Relaxed structures: Pmn21 Ag3PSe4(010) on Fd-3m Si(111)

1 cell of Ag3PSe4(010) on 4 of Si(111), with [001] along [1-21]; the film is strained by −2.4% and −3.7% in the plane and +3.5% along its normal. The learned potential PET-MAD placed the film on the substrate, for up to three pairs of terminations. DFT then relaxed up to 6 Å on each side of the interface, with the rest of the substrate held and the rest of the film rigid, and the same atoms of each slab alone.

The interface (24 Ag, 4 H, 8 P, 32 Se and 64 Si atoms), relaxed in r2SCAN+rVV10:
132
Lattice="0 6.6516 0 -7.6806 0 0 0 0 67.2" pbc="T T F"
H -7.669 0.006 6.572
H -3.829 0.006 6.572
H -5.749 3.332 6.572
H -1.909 3.332 6.572
Si -7.672 0.004 8.066
Si -3.832 0.004 8.066
Si -5.752 3.33 8.066
Si -1.912 3.33 8.066
Si -5.753 1.111 8.822
Si -1.913 1.111 8.822
Si -7.673 4.437 8.822
Si -3.833 4.437 8.822
Si -5.751 1.112 11.171
Si -1.911 1.112 11.171
Si -7.671 4.438 11.171
Si -3.831 4.438 11.171
Si -7.671 2.22 11.951
Si -3.831 2.22 11.951
Si -5.751 5.546 11.951
Si -1.911 5.546 11.951
Si -3.84 2.217 14.298
Si 0 2.217 14.298
Si -5.76 5.543 14.298
Si -1.92 5.543 14.298
Si -3.84 0 15.082
Si 0 0 15.082
Si -5.76 3.326 15.082
Si -1.92 3.326 15.082
Si -3.84 0 17.433
Si 0 0 17.433
Si -5.76 3.326 17.433
Si -1.92 3.326 17.433
Si -5.76 1.109 18.217
Si -1.92 1.109 18.217
Si -3.84 4.434 18.217
Si 0 4.434 18.217
Si -5.76 1.109 20.569
Si -1.92 1.109 20.569
Si -3.84 4.434 20.569
Si 0 4.434 20.569
Si -3.84 2.217 21.353
Si 0 2.217 21.353
Si -5.76 5.543 21.353
Si -1.92 5.543 21.353
Si -3.84 2.217 23.704
Si 0 2.217 23.704
Si -5.76 5.543 23.704
Si -1.92 5.543 23.704
Si -3.84 0 24.488
Si 0 0 24.488
Si -5.76 3.326 24.488
Si -1.92 3.326 24.488
Si -5.764 3.338 26.843
Si -3.839 6.64 26.84
Si -0.013 6.645 26.844
Si -1.917 3.341 26.855
Si -5.763 1.113 27.571
Si -1.931 1.122 27.61
Si -7.676 4.437 27.677
Si -3.843 4.43 27.663
Si -5.766 1.1 29.9
Si -1.902 1.123 29.966
Si -3.825 4.379 30.045
Si -7.625 4.376 30.061
Si -1.883 5.537 30.697
Si -3.858 2.146 30.77
Si -7.65 2.153 30.809
Si -5.721 5.574 30.769
Se -2.123 6.098 32.945
Se -5.808 5.982 33.025
Ag -4.517 1.772 33.136
Ag -0.038 1.383 33.157
Se -2.209 2.752 34.183
P -1.061 4.712 34.451
Ag -4.5 4.561 34.887
Se -6.185 2.43 35.181
Se -2.21 5.746 36.168
Ag -2.216 1.843 36.639
Se -6.065 5.742 36.905
P -6.048 1.29 37.094
Ag -3.778 4.449 37.844
Ag -0.615 4.448 37.831
Se -4.291 1.946 38.287
Se -0.139 1.926 38.272
Se -3.975 5.261 40.417
Se -0.447 5.266 40.395
Ag -7.623 1.114 40.85
Ag -4.465 1.133 40.852
Se -2.198 2.401 41.624
P -2.205 4.617 41.602
Ag -6.074 5.044 41.971
Se -6.054 2.325 42.523
Se -2.205 5.647 43.578
Ag -2.237 1.721 44.129
P -6.049 1.294 44.498
Se -6.034 5.728 44.475
Ag -0.615 4.448 45.245
Ag -3.778 4.449 45.258
Se -4.291 1.946 45.701
Se -0.139 1.926 45.686
Se -3.975 5.261 47.831
Se -0.447 5.266 47.809
Ag -7.623 1.114 48.264
Ag -4.465 1.133 48.266
Se -2.198 2.401 49.038
P -2.205 4.617 49.016
Ag -6.074 5.044 49.385
Se -6.054 2.325 49.937
Se -2.205 5.647 50.992
Ag -2.237 1.721 51.543
P -6.049 1.294 51.912
Se -6.034 5.728 51.889
Ag -3.778 4.449 52.671
Ag -0.615 4.448 52.659
Se -4.291 1.946 53.115
Se -0.139 1.926 53.1
Se -3.975 5.261 55.245
Se -0.447 5.266 55.223
Ag -7.623 1.114 55.677
Ag -4.465 1.133 55.68
Se -2.202 2.379 56.428
P -2.204 4.599 56.378
Ag -6.058 5.093 56.877
Se -6.051 2.275 57.443
Se -2.209 5.65 58.337
Ag -2.199 1.711 58.969
P -6.047 1.229 59.445
Se -6.05 5.66 59.429
Ag -3.866 4.078 59.481
Ag -0.552 4.082 59.491
Se -4.276 1.851 60.635
Se -0.134 1.855 60.641

The strained slab of Pmn21 Ag3PSe4(010) alone (24 Ag, 8 P and 32 Se atoms), relaxed in r2SCAN+rVV10:
64
Lattice="0 6.6516 0 -7.6806 0 0 0 0 40.96" pbc="T T F"
Se -3.99 5.166 6.604
Se -0.428 5.162 6.605
Ag -4.392 0.77 7.729
Ag -0.034 0.767 7.731
Se -2.212 2.339 7.831
P -2.21 4.567 7.795
Ag -6.049 5.066 8.242
Se -6.053 2.35 8.896
Se -2.207 5.6 9.798
Ag -2.227 1.764 10.384
P -6.053 1.285 10.844
Se -6.042 5.712 10.791
Ag -3.782 4.451 11.566
Ag -0.62 4.45 11.553
Se -4.296 1.949 12.009
Se -0.144 1.928 11.994
Se -3.98 5.263 14.139
Se -0.451 5.269 14.117
Ag -7.627 1.116 14.572
Ag -4.469 1.135 14.574
Se -2.203 2.403 15.346
P -2.21 4.619 15.324
Ag -6.079 5.046 15.693
Se -6.059 2.327 16.246
Se -2.21 5.649 17.3
Ag -2.241 1.723 17.851
P -6.053 1.296 18.22
Se -6.038 5.731 18.197
Ag -3.782 4.451 18.98
Ag -0.62 4.45 18.967
Se -4.296 1.949 19.423
Se -0.144 1.928 19.408
Se -0.451 5.269 21.531
Se -3.98 5.263 21.553
Ag -7.627 1.116 21.986
Ag -4.469 1.135 21.988
P -2.21 4.619 22.738
Se -2.203 2.403 22.76
Ag -6.079 5.046 23.107
Se -6.059 2.327 23.66
Se -2.21 5.649 24.714
Ag -2.241 1.723 25.265
P -6.053 1.296 25.634
Se -6.038 5.731 25.611
Ag -3.782 4.451 26.393
Ag -0.62 4.45 26.381
Se -4.296 1.949 26.837
Se -0.144 1.928 26.822
Se -0.451 5.269 28.945
Se -3.98 5.263 28.967
Ag -7.627 1.116 29.399
Ag -4.469 1.135 29.402
P -2.209 4.602 30.1
Se -2.206 2.382 30.15
Ag -6.062 5.096 30.6
Se -6.055 2.278 31.165
Se -2.213 5.653 32.059
Ag -2.204 1.714 32.691
P -6.052 1.232 33.167
Ag -3.87 4.08 33.203
Ag -0.556 4.084 33.213
Se -6.054 5.662 33.151
Se -4.281 1.853 34.357
Se -0.138 1.857 34.363
